Relaxed structures: P63/mmc Sr(10-10) on Fm-3m LaSe(100)

3 cells of Sr(10-10) on 5 of LaSe(100), with [1-210] along [011]; the film is strained by +0.9% and +0.6% in the plane and −0.4% along its normal. The learned potential PET-MAD placed the film on the substrate, for up to three pairs of terminations. DFT then relaxed up to 6 Å on each side of the interface, with the rest of the substrate held and the rest of the film rigid, and the same atoms of each slab alone.

The interface (La20Se20Sr24), relaxed in r2SCAN+rVV10:
64
Lattice="4.3016 0 0 0 21.5082 0 0 0 38.4" pbc="T T F"
Se 4.301 0.008 7.084
Se 4.301 4.31 7.084
Se 4.301 8.611 7.084
Se 4.301 12.913 7.084
Se 4.301 17.215 7.084
La 2.149 2.159 7.377
La 2.149 6.461 7.377
La 2.149 10.762 7.377
La 2.149 15.064 7.377
La 2.149 19.366 7.377
La 4.301 0.003 10.234
La 4.301 4.304 10.234
La 4.301 8.606 10.234
La 4.301 12.908 10.234
La 4.301 17.209 10.234
Se 2.15 2.154 10.279
Se 2.15 6.456 10.279
Se 2.15 10.757 10.279
Se 2.15 15.059 10.279
Se 2.15 19.36 10.279
Se 0.003 0.004 13.242
Se 0.003 12.909 13.248
La 2.153 2.157 13.348
Se 0.003 4.308 13.276
La 2.153 6.456 13.264
Se 0.003 8.604 13.275
La 2.154 10.757 13.347
La 2.154 15.057 13.293
La 2.153 19.366 13.296
Se 0.003 17.211 13.358
La 0.006 0.063 16.185
La 0.005 4.298 16.247
La 0.004 8.616 16.244
La 0.006 12.854 16.194
Se 2.156 6.457 16.274
Se 2.157 15.025 16.328
Se 2.157 19.406 16.333
La 0.006 17.217 16.402
Se 2.156 2.168 16.547
Se 2.155 10.745 16.544
Sr 2.172 6.475 19.314
Sr 2.172 14.127 19.295
Sr 2.17 20.39 19.287
Sr 0.037 2.652 20.028
Sr 0.047 10.335 20.005
Sr 0.026 17.263 20.609
Sr 0.026 6.514 22.816
Sr 0.025 13.651 22.819
Sr 0.025 20.872 22.818
Sr 2.178 2.927 23.973
Sr 2.178 10.097 23.973
Sr 2.178 17.266 23.973
Sr 2.178 6.512 26.431
Sr 2.178 13.681 26.431
Sr 2.178 20.851 26.431
Sr 0.029 2.93 27.663
Sr 0.029 10.1 27.663
Sr 0.029 17.269 27.663
Sr 0.029 6.508 30.111
Sr 0.029 13.678 30.111
Sr 0.029 20.847 30.111
Sr 2.18 2.925 31.284
Sr 2.18 10.094 31.284
Sr 2.18 17.264 31.284

The strained slab of P63/mmc Sr(10-10) alone (Sr24), relaxed in r2SCAN+rVV10:
24
Lattice="4.3016 0 0 0 21.5082 0 0 0 25.6" pbc="T T F"
Sr 2.186 6.51 6.739
Sr 2.189 13.682 6.736
Sr 2.19 20.849 6.732
Sr 0.041 2.926 7.886
Sr 0.038 10.098 7.885
Sr 0.04 17.267 7.887
Sr 0.03 6.516 10.336
Sr 0.03 13.685 10.333
Sr 0.03 20.857 10.334
Sr 2.185 2.932 11.557
Sr 2.185 10.102 11.557
Sr 2.185 17.271 11.557
Sr 2.185 6.517 14.015
Sr 2.185 13.687 14.015
Sr 2.185 20.856 14.015
Sr 0.037 2.935 15.247
Sr 0.037 10.105 15.247
Sr 0.037 17.274 15.247
Sr 0.036 6.514 17.695
Sr 0.036 13.683 17.695
Sr 0.036 20.852 17.695
Sr 2.188 2.93 18.868
Sr 2.188 10.099 18.868
Sr 2.188 17.269 18.868
